Relaxed point defects in BaAl2O4 (P6322)

Each is one defect in a periodic cell, named by the atoms that it adds and removes. Nearby atoms may have rearranged, and its site needn't be the most stable one. Unless it was free, the lattice is the bulk crystal's, which may come from another functional.

O in place of one Al atom (Al15Ba8O33, atomic moments summing to 0.9 μB), loosely relaxed in r2SCAN:
56
Lattice="-5.2034 0 8.8947 -5.2034 0 -8.8947 -5.2034 -9.0126 0" pbc="T T T"
Ba -10.541 -8.664 -7.151
O -9.814 -5.929 -6.712
Ba -7.559 -4.475 -6.677
Al -7.775 -1.495 -4.977
Al -10.347 -5.978 -4.941
O -11.319 -7.393 -4.771
O -8.782 -2.891 -4.578
O -5.889 -4.527 -4.48
O -8.749 -6.097 -4.305
O -6.239 -1.702 -4.171
O -8.394 -8.989 -3.982
Al -7.707 -7.399 -3.791
Al -5.202 -3.056 -3.833
O -10.525 -3.029 -2.367
O -12.666 -7.481 -2.333
Ba -7.886 -4.344 -2.304
Ba -5.233 -0.056 -2.203
O -7.424 -7.018 -2.086
O -5.204 -3.265 -2.066
Al -13.011 -7.566 -0.586
Al -10.489 -3.047 -0.611
Al -7.801 -7.541 -0.468
Al -5.322 -3.006 -0.346
O -1.975 -0.155 -0.331
O -9.536 -7.456 -0.186
O -9.711 -4.548 -0.141
O -9.538 -1.679 -0.118
O -7.041 -0.064 -0.056
O -12.123 -6.17 0.037
O -4.338 -1.658 0.09
O -6.97 -2.907 0.172
Al -10.415 -6.057 0.401
Al -2.623 -1.579 0.423
O -4.522 -4.444 0.45
Al -7.93 -1.453 0.521
O -7.263 -6.615 0.941
O -5.429 -5.17 1.288
Ba -10.446 -9.002 2.18
O -10.312 -6.015 2.164
O -2.409 -1.49 2.165
Ba -7.979 -4.393 2.302
O -8.114 -1.25 2.264
Al -10.361 -6.043 3.927
Al -7.894 -1.388 4.01
O -6.161 -1.634 4.176
O -11.341 -7.414 4.341
O -5.999 -4.515 4.279
O -8.537 -8.998 4.373
O -8.714 -6.122 4.476
O -8.749 -2.824 4.573
Al -7.716 -7.52 4.826
Al -5.268 -2.995 4.772
Ba -10.398 -8.997 6.593
Ba -7.809 -4.629 6.655
O -9.505 -7.637 8.543
O -6.963 -3.016 8.805

O in place of one Al atom (Al15Ba8O33, charge -2, atomic moments summing to 0.9 μB), loosely relaxed in r2SCAN:
56
Lattice="-5.2034 0 8.8947 -5.2034 0 -8.8947 -5.2034 -9.0126 0" pbc="T T T"
Ba -10.662 -8.691 -7.024
Ba -7.805 -4.492 -6.992
O -9.666 -6.219 -6.333
Al -7.823 -1.525 -5.119
Al -10.344 -6.047 -4.675
O -6.142 -1.574 -4.657
O -11.403 -7.397 -4.569
O -5.932 -4.461 -4.591
O -8.707 -2.936 -4.552
Al -5.264 -2.944 -4.034
O -8.879 -6.22 -3.804
O -3.063 -0.038 -3.769
Al -7.649 -7.427 -3.573
O -12.979 -7.563 -2.333
O -10.339 -2.945 -2.316
O -5.529 -2.899 -2.275
Ba -5.325 0 -2.315
Ba -7.822 -4.36 -2.226
O -7.148 -6.994 -1.925
Al -13.041 -7.579 -0.557
Al -10.41 -3.012 -0.57
Al -5.269 -2.911 -0.499
Al -7.769 -7.52 -0.352
O -9.536 -7.393 -0.412
O -1.904 -0.136 -0.317
O -4.36 -1.442 -0.209
O -14.677 -7.74 -0.149
O -12.094 -6.143 -0.139
O -9.668 -4.526 -0.1
O -4.228 -4.209 -0.106
O -6.984 -0.034 -0.066
O -9.475 -1.682 0.017
Al -10.396 -6.062 0.319
O -6.86 -2.829 0.267
Al -2.693 -1.555 0.279
Al -7.863 -1.398 0.61
O -7.433 -6.822 1.204
O -5.391 -5.679 1.607
O -2.745 -1.556 2.032
Ba -10.418 -8.992 2.128
O -10.435 -6.106 2.079
Ba -7.796 -4.542 2.257
O -8.006 -1.072 2.338
Al -10.461 -5.997 3.832
Al -7.828 -1.376 4.064
O -6.1 -1.671 4.206
O -11.41 -7.358 4.348
O -3.369 -0.023 4.292
O -8.811 -6.118 4.405
O -5.939 -4.529 4.404
O -8.749 -2.807 4.543
Al -7.863 -7.528 4.816
Al -5.188 -3.001 4.833
Ba -10.349 -8.978 6.702
Ba -7.988 -4.587 6.705
O -6.894 -2.93 8.738

O in place of one Al atom (Al15Ba8O33, charge -3), loosely relaxed in r2SCAN:
56
Lattice="-5.2034 0 8.8947 -5.2034 0 -8.8947 -5.2034 -9.0126 0" pbc="T T T"
Ba -8.326 -5.069 -6.819
Ba -10.585 -8.544 -6.628
Al -7.854 -1.56 -5.015
O -3.373 -0.061 -4.823
O -8.883 -2.921 -4.647
O -5.97 -4.525 -4.504
Al -10.548 -5.949 -4.44
O -6.213 -1.663 -4.446
O -8.823 -6.229 -4.211
Al -5.176 -3.022 -4.107
Al -7.884 -7.682 -4.025
O -11.455 -7.356 -3.907
O -8.021 -8.134 -2.342
Ba -7.679 -4.429 -2.329
O -5.048 -2.967 -2.34
Ba -5.26 -0.122 -2.238
O -9.71 -2.533 -2.051
O -13.505 -7.527 -2.006
O -6.187 -6.479 -1.29
Al -7.792 -7.55 -0.699
Al -5.106 -2.922 -0.549
Al -10.194 -2.85 -0.388
Al -12.966 -7.533 -0.306
O -11.941 -6.101 -0.256
O -7.133 -5.958 -0.227
O -6.835 -2.827 -0.228
O -9.435 -7.377 -0.092
O -4.215 -1.448 -0.124
O -6.89 -0.039 -0.114
O -9.609 -4.444 0.016
O -6.994 -8.895 0.08
O -4.234 -4.229 0.066
Al -10.348 -5.97 0.403
Al -2.536 -1.455 0.408
O -9.37 -1.598 0.525
Al -7.629 -1.469 0.562
O -14.022 -7.438 1.021
Ba -7.592 -4.509 2.013
Ba -10.253 -8.934 2.11
O -2.626 -1.407 2.149
O -10.415 -6.119 2.152
O -7.088 -1.671 2.228
O -5.619 -5.821 2.766
Al -10.46 -6.032 3.901
Al -7.721 -1.569 3.863
O -8.784 -2.938 4.101
O -11.412 -7.42 4.425
O -8.804 -6.179 4.453
O -3.35 -0.049 4.487
O -6.305 -1.686 4.885
Al -7.976 -7.547 5.149
Al -5.117 -2.911 5.239
O -5.794 -4.511 5.325
Ba -10.538 -8.954 6.769
Ba -8.019 -4.615 6.825
O -6.726 -2.686 8.604
